Relaxed structures: ZnGeO3

The amount of B in ZnGeO3 was varied, by putting it in place of one Ge atom in cells of 40 and 20 atoms. In each cell the atoms and the lattice relaxed.

B substituting for Ge in ZnGeO3 (Pnma), 12.5% B, spin-polarized, relaxed in HSE06:
40
Lattice="-4.9234 -0.01 -5.025 5.0647 -0.0361 -5.1705 0.0175 -7.3241 -0.0332" pbc="T T T"
O -0.821 -4.169 -8.627
O -0.923 -6.96 -8.311
Zn 0.003 -1.555 -7.883
Zn 0.285 -5.582 -7.681
Ge -2.333 -3.704 -7.618
Ge 2.6 -3.736 -7.627
Ge -2.465 -0.053 -7.484
Ge 2.843 -7.362 -7.441
O 2.283 -5.572 -7.168
O -2.765 -5.53 -7.036
O 1.022 -3.26 -6.824
O 1.171 -0.479 -6.668
O 3.53 -3.125 -6.096
O -1.431 -3.349 -6.005
O 3.768 -0.368 -5.888
O -1.593 -0.458 -5.849
O -0.199 -5.555 -5.679
Ge 0.162 -3.733 -5.222
Ge 0.075 -7.334 -5.125
Zn 2.433 -1.804 -5.061
Zn -2.347 -5.587 -5.044
Zn -2.466 -2.018 -4.979
Zn 3.056 -5.74 -4.821
O -4.044 -6.765 -4.735
O -4.531 -1.739 -4.654
O 0.369 -1.85 -4.628
O 1.594 -6.969 -4.169
O 1.626 -4.148 -4.211
O -3.337 -4.037 -4.131
O -1.067 -6.726 -3.563
O -0.881 -3.968 -3.42
O 2.88 -1.89 -3.112
O -2.149 -1.704 -3.023
Zn -0.102 -2.088 -2.726
Zn 0.21 -5.421 -2.585
O 0.806 -0.554 -1.781
O 1.062 -3.225 -1.629
O -0.328 -5.285 -0.655
B 0.195 -0.455 -0.458
Ge 0.033 -3.602 -0.056

B substituting for Ge in ZnGeO3 (Pnma), 12.5% B, spin-polarized, relaxed in PBEsol:
40
Lattice="-4.9261 -0.015 -5.0348 5.0696 -0.0312 -5.1826 0.0102 -7.3444 -0.0333" pbc="T T T"
O -0.814 -4.21 -8.643
O -0.917 -6.988 -8.337
Zn 0.005 -1.572 -7.896
Zn 0.288 -5.614 -7.71
Ge -2.333 -3.722 -7.631
Ge 2.599 -3.74 -7.647
Ge 2.839 -7.38 -7.456
Ge -2.465 -0.057 -7.5
O 2.257 -5.584 -7.159
O -2.79 -5.544 -7.038
O 1.004 -3.252 -6.861
O 1.172 -0.502 -6.682
O 3.521 -3.114 -6.099
O -1.438 -3.338 -6.012
O -1.608 -0.468 -5.85
O 3.767 -0.362 -5.879
O -0.232 -5.571 -5.714
Ge 0.159 -3.748 -5.235
Ge 0.07 -7.353 -5.142
Zn 2.435 -1.793 -5.073
Zn -2.369 -5.64 -5.047
Zn -2.476 -2.022 -4.989
Zn 3.041 -5.743 -4.84
O -4.045 -6.786 -4.726
O 0.395 -1.858 -4.626
O -4.519 -1.745 -4.647
O 1.597 -6.976 -4.183
O 1.64 -4.183 -4.236
O -3.324 -4.072 -4.153
O -1.08 -6.72 -3.577
O -0.862 -3.982 -3.418
O 2.9 -1.896 -3.132
O -2.129 -1.718 -3.04
Zn -0.099 -2.085 -2.734
Zn 0.204 -5.444 -2.592
O 0.787 -0.54 -1.79
O 1.061 -3.207 -1.631
O -0.364 -5.294 -0.678
B 0.201 -0.443 -0.445
Ge 0.033 -3.609 -0.053

B substituting for Ge in ZnGeO3 (Pnma), 12.5% B, spin-polarized, relaxed in r2SCAN (second run):
40
Lattice="-4.9255 -0.0111 -5.0202 5.0664 -0.0334 -5.165 0.0147 -7.3287 -0.032" pbc="T T T"
O -0.819 -4.18 -8.616
O -0.924 -6.966 -8.308
Zn -0.002 -1.566 -7.863
Zn 0.291 -5.595 -7.69
Ge -2.335 -3.708 -7.608
Ge 2.598 -3.734 -7.621
Ge -2.466 -0.053 -7.479
Ge 2.839 -7.364 -7.432
O 2.277 -5.571 -7.145
O -2.773 -5.531 -7.02
O 1.017 -3.25 -6.821
O 1.17 -0.484 -6.661
O 3.528 -3.116 -6.088
O -1.433 -3.339 -5.998
O 3.766 -0.363 -5.874
O -1.596 -0.462 -5.844
O -0.209 -5.556 -5.686
Ge 0.158 -3.737 -5.217
Ge 0.072 -7.335 -5.122
Zn 2.428 -1.801 -5.06
Zn -2.355 -5.605 -5.033
Zn -2.473 -2.015 -4.978
Zn 3.047 -5.739 -4.824
O -4.034 -6.775 -4.711
O 0.375 -1.85 -4.617
O -4.53 -1.744 -4.634
O 1.589 -6.962 -4.164
O 1.63 -4.158 -4.213
O -3.336 -4.053 -4.128
O -1.072 -6.722 -3.56
O -0.875 -3.974 -3.414
O 2.882 -1.892 -3.116
O -2.144 -1.708 -3.026
Zn -0.103 -2.084 -2.72
Zn 0.212 -5.431 -2.587
O 0.804 -0.549 -1.777
O 1.061 -3.216 -1.625
O -0.341 -5.282 -0.667
B 0.201 -0.45 -0.445
Ge 0.032 -3.601 -0.052
